Relaxed structures: P42/nmc HfO2(100) on P3121 BeF2(10-10)

4 cells of HfO2(100) on 3 of BeF2(10-10), with [001] along [0001]; the film is strained by −1.1% and −2.9% in the plane and +2.1% along its normal. The learned potential PET-MAD placed the film on the substrate, for up to three pairs of terminations. DFT then relaxed up to 6 Å on each side of the interface, with the rest of the substrate held and the rest of the film rigid, and the same atoms of each slab alone.

The interface (45 Be, 90 F, 44 Hf and 88 O atoms), relaxed in r2SCAN+rVV10:
267
Lattice="0 5.0933 0 -13.8384 0 0 0 0 53.76" pbc="T T F"
F -12.696 1.489 7.448
F -8.083 1.489 7.448
F -3.471 1.489 7.448
F -11.594 4.191 7.599
F -6.981 4.191 7.599
F -2.368 4.191 7.599
Be -12.568 0.248 8.17
Be -7.955 0.248 8.17
Be -3.342 0.248 8.17
Be -10.428 3.613 8.298
Be -5.816 3.613 8.298
Be -1.203 3.613 8.298
F -9.28 4.516 8.421
F -4.667 4.516 8.421
F -0.054 4.516 8.421
F -10.427 2.386 9.135
F -5.814 2.386 9.135
F -1.202 2.386 9.135
F -12.017 0.474 9.653
F -7.404 0.474 9.653
F -2.792 0.474 9.653
Be -11.319 1.706 10.224
Be -6.707 1.706 10.224
Be -2.094 1.706 10.224
F -12.279 2.815 10.718
F -7.666 2.815 10.718
F -3.054 2.815 10.718
F -10.435 1.204 11.392
F -5.822 1.204 11.392
F -1.209 1.204 11.392
F -9.605 3.95 11.848
F -4.992 3.95 11.848
F -0.379 3.95 11.848
Be -12.789 3.393 12.057
Be -8.176 3.393 12.057
Be -3.563 3.393 12.057
Be -10.478 0.018 12.394
Be -5.865 0.018 12.394
Be -1.253 0.018 12.394
F -11.912 4.562 12.593
F -7.3 4.562 12.593
F -2.687 4.562 12.593
F -12.756 2.229 13.08
F -8.143 2.229 13.08
F -3.531 2.229 13.08
F -9.928 0.531 13.739
F -5.315 0.531 13.739
F -0.702 0.531 13.739
Be -13.642 1.698 14.226
Be -9.029 1.698 14.226
Be -4.416 1.698 14.226
F -9.928 2.864 14.713
F -5.315 2.864 14.713
F -0.702 2.864 14.713
F -12.756 1.166 15.372
F -8.143 1.166 15.372
F -3.531 1.166 15.372
F -11.912 3.927 15.859
F -7.3 3.927 15.859
F -2.687 3.927 15.859
Be -10.477 3.396 16.053
Be -5.864 3.396 16.053
Be -1.252 3.396 16.053
Be -12.784 0 16.394
Be -8.171 0 16.394
Be -3.558 0 16.394
F -9.606 4.562 16.588
F -4.993 4.562 16.588
F -0.38 4.562 16.588
F -10.45 2.229 17.075
F -5.837 2.229 17.075
F -1.224 2.229 17.075
F -12.234 0.531 17.734
F -7.621 0.531 17.734
F -3.008 0.531 17.734
Be -11.336 1.698 18.221
Be -6.723 1.698 18.221
Be -2.11 1.698 18.221
F -12.234 2.864 18.708
F -7.621 2.864 18.708
F -3.008 2.864 18.708
F -10.45 1.166 19.367
F -5.837 1.166 19.367
F -1.224 1.166 19.367
F -9.606 3.927 19.854
F -4.993 3.927 19.854
F -0.38 3.927 19.854
Be -12.784 3.396 20.048
Be -8.171 3.396 20.048
Be -3.558 3.396 20.048
Be -10.477 0 20.388
Be -5.864 0 20.388
Be -1.252 0 20.388
F -11.912 4.562 20.582
F -7.3 4.562 20.582
F -2.687 4.562 20.582
F -12.756 2.229 21.07
F -8.143 2.229 21.07
F -3.531 2.229 21.07
F -9.896 0.54 21.736
F -5.305 0.511 21.722
F -0.692 0.503 21.719
Be -13.668 1.694 22.175
Be -4.429 1.696 22.182
Be -8.946 1.64 22.32
F -5.338 2.881 22.548
F -0.754 2.841 22.601
F -9.847 2.613 23.206
F -12.763 1.205 23.31
F -3.546 1.215 23.342
F -7.967 1.042 23.354
F -2.711 3.994 23.657
F -7.252 3.824 23.791
F -11.79 4.017 23.844
Be -5.804 3.318 23.939
Be -1.334 3.377 23.92
Be -12.812 0.005 24.275
Be -3.58 0.002 24.296
Be -10.433 3.479 24.361
F -0.411 4.552 24.388
F -4.995 4.526 24.465
Be -7.951 5.032 24.461
F -5.558 2.079 24.849
F -9.437 4.596 24.754
F -1.465 2.173 24.899
F -12.314 0.603 25.607
F -3.064 0.447 25.698
F -7.21 0.458 25.746
F -10.854 2.771 25.818
Be -6.326 1.716 26.145
Be -2.353 1.769 26.12
F -13.39 2.937 26.092
F -7.372 2.925 26.115
F -3.476 2.899 26.06
Be -12.23 1.933 26.328
O -5.639 1.935 27.622
O -1.836 1.872 27.639
O -12.181 1.893 27.877
O -1.973 4.396 27.913
O -5.483 4.486 27.884
O -8.964 4.602 27.883
O -8.94 2.098 28.025
Hf -3.789 3.451 28.005
O -12.339 4.43 28.022
Hf -0.232 3.364 28.071
Hf -7.292 3.451 28.097
Hf -10.574 3.387 28.186
Hf -5.479 0.83 29.47
Hf -1.978 0.775 29.477
Hf -12.344 0.723 29.635
Hf -8.908 0.842 29.585
O -3.742 2.234 29.591
O -0.242 2.184 29.69
O -7.097 2.261 29.744
O -0.29 4.736 29.739
O -7.19 4.807 29.74
O -3.73 4.803 29.671
O -10.69 2.195 29.825
O -10.583 4.731 29.817
O -5.401 1.528 31.512
O -2.006 1.528 31.483
O -12.408 1.559 31.575
O -8.885 1.572 31.555
Hf -3.726 3.063 31.616
Hf -0.269 3.086 31.624
O -12.378 4.142 31.569
O -5.432 4.108 31.623
O -2.002 4.096 31.622
Hf -10.626 3.12 31.665
Hf -7.16 3.099 31.654
O -8.888 4.126 31.659
Hf -12.364 0.536 33.386
Hf -8.905 0.536 33.386
Hf -5.445 0.536 33.386
Hf -1.986 0.536 33.386
O -10.635 2.032 33.386
O -7.175 2.032 33.386
O -3.716 2.032 33.386
O -0.256 2.032 33.386
O -10.635 4.548 33.387
O -7.175 4.548 33.387
O -3.716 4.548 33.387
O -0.256 4.548 33.387
O -12.365 1.557 35.206
O -8.905 1.557 35.206
O -5.445 1.557 35.206
O -1.986 1.557 35.206
Hf -10.635 3.052 35.206
Hf -7.175 3.052 35.206
Hf -3.716 3.052 35.206
Hf -0.256 3.052 35.206
O -12.365 4.133 35.206
O -8.905 4.133 35.206
O -5.446 4.133 35.206
O -1.986 4.133 35.206
Hf -12.364 0.536 37.025
Hf -8.905 0.536 37.025
Hf -5.445 0.536 37.025
Hf -1.986 0.536 37.025
O -10.635 2.032 37.026
O -7.175 2.032 37.026
O -3.716 2.032 37.026
O -0.256 2.032 37.026
O -10.635 4.548 37.026
O -7.175 4.548 37.026
O -3.716 4.548 37.026
O -0.256 4.548 37.026
O -12.365 1.557 38.845
O -8.905 1.557 38.845
O -5.445 1.557 38.845
O -1.986 1.557 38.845
Hf -10.635 3.052 38.846
Hf -7.175 3.052 38.846
Hf -3.716 3.052 38.846
Hf -0.256 3.052 38.846
O -12.365 4.133 38.846
O -8.905 4.133 38.846
O -5.446 4.133 38.846
O -1.986 4.133 38.846
Hf -12.364 0.536 40.665
Hf -8.905 0.536 40.665
Hf -5.445 0.536 40.665
Hf -1.986 0.536 40.665
O -10.635 2.032 40.666
O -7.175 2.032 40.666
O -3.716 2.032 40.666
O -0.256 2.032 40.666
O -10.635 4.548 40.666
O -7.175 4.548 40.666
O -3.716 4.548 40.666
O -0.256 4.548 40.666
Hf -10.633 3.111 42.367
Hf -7.174 3.111 42.367
Hf -3.714 3.111 42.367
Hf -0.255 3.111 42.367
O -12.364 4.129 42.406
O -8.905 4.129 42.406
O -5.445 4.129 42.406
O -1.986 4.129 42.406
O -12.365 1.564 42.543
O -8.905 1.564 42.543
O -5.446 1.564 42.543
O -1.986 1.564 42.543
O -10.635 2.407 44.342
O -7.176 2.407 44.342
O -3.716 2.407 44.342
O -0.257 2.407 44.342
O -10.634 4.972 44.407
O -7.174 4.972 44.407
O -3.714 4.972 44.407
O -0.255 4.972 44.407
Hf -12.364 1.048 44.648
Hf -8.904 1.048 44.648
Hf -5.445 1.048 44.648
Hf -1.985 1.048 44.648
Hf -10.635 3.643 45.946
Hf -7.175 3.643 45.946
Hf -3.716 3.643 45.946
Hf -0.256 3.643 45.946
O -12.365 2.356 46.227
O -8.905 2.356 46.227
O -5.446 2.356 46.227
O -1.986 2.356 46.227
O -12.364 4.801 46.308
O -8.905 4.801 46.308
O -5.445 4.801 46.308
O -1.985 4.801 46.308

The strained slab of P42/nmc HfO2(100) alone (44 Hf and 88 O atoms), relaxed in r2SCAN+rVV10:
132
Lattice="0 5.0933 0 -13.8384 0 0 0 0 32" pbc="T T F"
O -12.371 4.805 6.734
O -8.912 4.806 6.734
O -5.452 4.806 6.734
O -1.993 4.805 6.734
O -12.371 2.357 6.808
O -8.912 2.356 6.808
O -5.452 2.356 6.808
O -1.993 2.357 6.808
Hf -10.641 3.644 7.088
Hf -7.182 3.644 7.088
Hf -3.722 3.644 7.088
Hf -0.263 3.644 7.088
Hf -12.371 1.045 8.386
Hf -8.912 1.045 8.386
Hf -5.452 1.045 8.386
Hf -1.993 1.045 8.387
O -10.641 4.965 8.631
O -7.182 4.965 8.63
O -3.722 4.965 8.631
O -0.263 4.965 8.631
O -10.642 2.402 8.684
O -7.182 2.402 8.684
O -3.722 2.402 8.684
O -0.263 2.402 8.684
O -12.371 1.573 10.485
O -8.912 1.573 10.485
O -5.452 1.573 10.485
O -1.993 1.573 10.485
O -12.372 4.138 10.617
O -8.912 4.138 10.617
O -5.453 4.138 10.617
O -1.993 4.138 10.617
Hf -10.642 3.118 10.653
Hf -7.183 3.118 10.653
Hf -3.723 3.118 10.653
Hf -0.263 3.118 10.653
Hf -12.372 0.542 12.361
Hf -8.912 0.542 12.361
Hf -5.452 0.542 12.361
Hf -1.993 0.542 12.361
O -10.642 2.038 12.361
O -7.182 2.038 12.361
O -3.723 2.038 12.361
O -0.263 2.038 12.361
O -10.642 4.554 12.362
O -7.182 4.554 12.362
O -3.723 4.554 12.362
O -0.263 4.554 12.362
O -12.372 1.563 14.181
O -8.912 1.563 14.181
O -5.453 1.563 14.181
O -1.993 1.563 14.181
Hf -10.642 3.059 14.181
Hf -7.183 3.059 14.181
Hf -3.723 3.059 14.181
Hf -0.263 3.059 14.181
O -12.372 4.14 14.181
O -8.912 4.14 14.181
O -5.453 4.14 14.181
O -1.993 4.14 14.181
Hf -12.372 0.542 16
Hf -8.912 0.542 16
Hf -5.452 0.542 16
Hf -1.993 0.542 16
O -10.642 2.038 16.001
O -7.182 2.038 16.001
O -3.723 2.038 16.001
O -0.263 2.038 16.001
O -10.642 4.554 16.001
O -7.182 4.554 16.001
O -3.723 4.554 16.001
O -0.263 4.554 16.001
O -12.372 1.563 17.82
O -8.912 1.563 17.82
O -5.453 1.563 17.82
O -1.993 1.563 17.82
Hf -10.642 3.059 17.82
Hf -7.183 3.059 17.82
Hf -3.723 3.059 17.82
Hf -0.263 3.059 17.82
O -12.372 4.14 17.821
O -8.912 4.14 17.821
O -5.453 4.14 17.821
O -1.993 4.14 17.821
Hf -12.372 0.542 19.64
Hf -8.912 0.542 19.64
Hf -5.452 0.542 19.64
Hf -1.993 0.542 19.64
O -10.642 2.038 19.64
O -7.182 2.038 19.64
O -3.723 2.038 19.64
O -0.263 2.038 19.64
O -10.642 4.554 19.641
O -7.182 4.554 19.641
O -3.723 4.554 19.641
O -0.263 4.554 19.641
Hf -10.64 3.118 21.342
Hf -7.181 3.118 21.342
Hf -3.721 3.118 21.342
Hf -0.262 3.118 21.342
O -12.372 4.135 21.381
O -8.912 4.135 21.381
O -5.452 4.135 21.381
O -1.993 4.135 21.381
O -12.372 1.57 21.518
O -8.913 1.57 21.518
O -5.453 1.57 21.518
O -1.994 1.57 21.518
O -10.643 2.413 23.317
O -7.183 2.413 23.317
O -3.723 2.413 23.317
O -0.264 2.413 23.317
O -10.641 4.978 23.382
O -7.181 4.978 23.382
O -3.721 4.978 23.382
O -0.262 4.978 23.382
Hf -12.371 1.055 23.623
Hf -8.911 1.055 23.623
Hf -5.452 1.055 23.623
Hf -1.992 1.055 23.623
Hf -10.642 3.649 24.921
Hf -7.182 3.649 24.921
Hf -3.723 3.649 24.921
Hf -0.263 3.649 24.921
O -12.372 2.362 25.202
O -8.913 2.362 25.202
O -5.453 2.362 25.202
O -1.993 2.362 25.202
O -12.371 4.808 25.283
O -8.912 4.808 25.283
O -5.452 4.808 25.283
O -1.993 4.808 25.283

The interface (45 Be, 90 F, 44 Hf and 88 O atoms), relaxed in r2SCAN+rVV10:
267
Lattice="0 5.0933 0 -13.8384 0 0 0 0 53.76" pbc="T T F"
F -9.889 0.493 7.092
F -5.277 0.493 7.092
F -0.664 0.493 7.092
Be -9.319 1.45 7.944
Be -4.707 1.45 7.944
Be -0.094 1.45 7.944
F -9.915 2.797 8.275
F -5.302 2.797 8.275
F -0.689 2.797 8.275
F -12.758 1.13 8.862
F -8.145 1.13 8.862
F -3.532 1.13 8.862
F -11.87 3.918 9.415
F -7.257 3.918 9.415
F -2.644 3.918 9.415
Be -10.44 3.399 9.6
Be -5.827 3.399 9.6
Be -1.214 3.399 9.6
Be -12.736 5.08 9.918
Be -8.124 5.08 9.918
Be -3.511 5.08 9.918
F -9.565 4.565 10.112
F -4.952 4.565 10.112
F -0.339 4.565 10.112
F -10.411 2.254 10.652
F -5.798 2.254 10.652
F -1.186 2.254 10.652
F -12.208 0.557 11.246
F -7.595 0.557 11.246
F -2.982 0.557 11.246
Be -11.322 1.712 11.78
Be -6.709 1.712 11.78
Be -2.096 1.712 11.78
F -12.234 2.866 12.267
F -7.622 2.866 12.267
F -3.009 2.866 12.267
F -10.45 1.166 12.931
F -5.837 1.166 12.931
F -1.224 1.166 12.931
F -9.606 3.927 13.418
F -4.993 3.927 13.418
F -0.38 3.927 13.418
Be -12.784 3.396 13.612
Be -8.171 3.396 13.612
Be -3.558 3.396 13.612
Be -10.477 0 13.952
Be -5.864 0 13.952
Be -1.252 0 13.952
F -11.912 4.562 14.146
F -7.3 4.562 14.146
F -2.687 4.562 14.146
F -12.756 2.229 14.634
F -8.143 2.229 14.634
F -3.531 2.229 14.634
F -9.928 0.531 15.292
F -5.315 0.531 15.292
F -0.702 0.531 15.292
Be -13.642 1.698 15.78
Be -9.029 1.698 15.78
Be -4.416 1.698 15.78
F -9.928 2.864 16.267
F -5.315 2.864 16.267
F -0.702 2.864 16.267
F -12.756 1.166 16.926
F -8.143 1.166 16.926
F -3.531 1.166 16.926
F -11.912 3.927 17.413
F -7.3 3.927 17.413
F -2.687 3.927 17.413
Be -10.477 3.396 17.607
Be -5.864 3.396 17.607
Be -1.252 3.396 17.607
Be -12.784 0 17.947
Be -8.171 0 17.947
Be -3.558 0 17.947
F -9.606 4.562 18.141
F -4.993 4.562 18.141
F -0.38 4.562 18.141
F -10.45 2.229 18.628
F -5.837 2.229 18.628
F -1.224 2.229 18.628
F -12.234 0.531 19.287
F -7.621 0.531 19.287
F -3.008 0.531 19.287
Be -11.336 1.698 19.774
Be -6.723 1.698 19.774
Be -2.11 1.698 19.774
F -12.234 2.864 20.262
F -7.621 2.864 20.262
F -3.008 2.864 20.262
F -10.45 1.166 20.92
F -5.837 1.166 20.92
F -1.224 1.166 20.92
F -0.383 3.929 21.334
F -4.974 3.939 21.449
F -9.595 3.951 21.381
Be -12.808 3.388 21.597
Be -8.161 3.425 21.599
Be -3.538 3.376 21.609
Be -10.496 5.084 21.919
Be -1.253 5.072 21.912
Be -5.827 0.026 21.973
F -2.681 4.545 22.136
F -11.918 4.554 22.124
F -7.281 4.577 22.153
F -3.453 2.152 22.552
F -12.805 2.255 22.653
F -8.234 2.32 22.713
F -0.684 0.482 23.243
F -9.927 0.513 23.281
F -5.323 0.632 23.308
Be -13.811 1.755 23.738
Be -4.319 1.748 23.762
Be -9.229 1.799 23.764
F -1.017 2.905 23.921
F -5.112 3.069 24.06
F -10.245 2.89 24.16
F -3.469 1.283 24.948
F -8.36 1.258 25.035
F -13.108 1.425 25.054
F -7.112 4.015 25.16
Be -1.441 3.445 25.301
Be -5.608 3.558 25.429
F -2.811 4.089 25.453
Be -8.23 4.919 25.463
Be -10.749 3.482 25.555
F -11.834 4.537 25.688
F -0.478 4.493 25.827
F -9.407 4.227 25.99
F -5.004 4.779 26.106
Be -3.514 0.224 26.161
Be -13.114 0.28 26.188
F -1.379 2.203 26.225
F -5.403 2.317 26.302
F -11.144 2.251 26.352
O -3.227 0.764 27.642
O -13.237 0.733 27.717
O -6.683 0.828 28.208
O -3.115 3.2 28.25
O -9.939 0.824 28.267
Hf -4.933 1.998 28.324
Hf -1.399 2.008 28.251
O -13.49 3.18 28.257
O -6.646 3.325 28.291
Hf -11.667 1.999 28.39
O -9.975 3.32 28.371
Hf -8.308 2.035 28.616
O -1.38 0.535 29.65
Hf -13.475 4.492 29.794
Hf -3.113 4.484 29.813
O -4.75 0.626 29.879
Hf -10.04 4.626 29.917
Hf -6.556 4.609 29.865
O -11.844 0.656 29.983
O -1.385 3.106 30.061
O -11.754 3.205 30.094
O -4.867 3.172 30.06
O -8.283 0.726 30.209
O -8.282 3.295 30.197
O -3.089 1.361 31.935
O -10.062 3.935 31.935
O -3.103 3.946 31.854
O -13.517 3.952 31.858
O -6.514 3.953 31.92
O -13.518 1.367 31.964
O -10.056 1.368 31.977
O -6.533 1.377 31.984
Hf -11.775 2.4 32.009
Hf -8.296 2.368 32.027
Hf -4.83 2.414 32.009
Hf -1.38 2.42 32.02
O -11.759 0.956 33.749
O -8.299 0.956 33.749
O -4.84 0.956 33.749
O -1.38 0.956 33.749
O -11.759 3.472 33.748
O -8.299 3.472 33.748
O -4.84 3.472 33.748
O -1.38 3.472 33.748
Hf -13.489 4.968 33.748
Hf -10.029 4.968 33.748
Hf -6.569 4.968 33.748
Hf -3.11 4.968 33.748
O -13.489 1.37 35.568
O -10.029 1.37 35.568
O -6.57 1.37 35.568
O -3.11 1.37 35.568
Hf -11.759 2.451 35.568
Hf -8.299 2.451 35.568
Hf -4.84 2.451 35.568
Hf -1.38 2.451 35.568
O -13.489 3.946 35.568
O -10.029 3.946 35.568
O -6.57 3.946 35.568
O -3.11 3.946 35.568
O -11.759 0.956 37.388
O -8.299 0.956 37.388
O -4.84 0.956 37.388
O -1.38 0.956 37.388
O -11.759 3.472 37.388
O -8.299 3.472 37.388
O -4.84 3.472 37.388
O -1.38 3.472 37.388
Hf -13.489 4.968 37.387
Hf -10.029 4.968 37.387
Hf -6.569 4.968 37.387
Hf -3.11 4.968 37.387
O -13.489 1.37 39.208
O -10.029 1.37 39.208
O -6.57 1.37 39.208
O -3.11 1.37 39.208
Hf -11.759 2.451 39.208
Hf -8.299 2.451 39.208
Hf -4.84 2.451 39.208
Hf -1.38 2.451 39.208
O -13.489 3.946 39.208
O -10.029 3.946 39.208
O -6.57 3.946 39.208
O -3.11 3.946 39.208
O -11.759 0.956 41.028
O -8.299 0.956 41.028
O -4.84 0.956 41.028
O -1.38 0.956 41.028
O -11.759 3.472 41.028
O -8.299 3.472 41.028
O -4.84 3.472 41.028
O -1.38 3.472 41.028
Hf -13.489 4.968 41.027
Hf -10.029 4.968 41.027
Hf -6.569 4.968 41.027
Hf -3.11 4.968 41.027
Hf -11.758 2.392 42.729
Hf -8.298 2.392 42.729
Hf -4.838 2.392 42.729
Hf -1.379 2.392 42.729
O -13.488 1.375 42.768
O -10.029 1.375 42.768
O -6.569 1.375 42.768
O -3.11 1.375 42.768
O -13.489 3.94 42.905
O -10.03 3.94 42.905
O -6.57 3.94 42.905
O -3.11 3.94 42.905
O -11.759 3.097 44.704
O -8.3 3.097 44.704
O -4.84 3.097 44.704
O -1.381 3.097 44.704
O -11.758 0.531 44.769
O -8.298 0.531 44.769
O -4.838 0.531 44.769
O -1.379 0.531 44.769
Hf -13.488 4.455 45.01
Hf -10.028 4.455 45.01
Hf -6.569 4.455 45.01
Hf -3.109 4.455 45.01
Hf -11.759 1.861 46.308
Hf -8.299 1.861 46.308
Hf -4.84 1.861 46.308
Hf -1.38 1.861 46.308
O -13.489 3.147 46.589
O -10.03 3.147 46.589
O -6.57 3.147 46.589
O -3.11 3.147 46.589
O -13.488 0.702 46.67
O -10.029 0.702 46.67
O -6.569 0.702 46.67
O -3.11 0.702 46.67
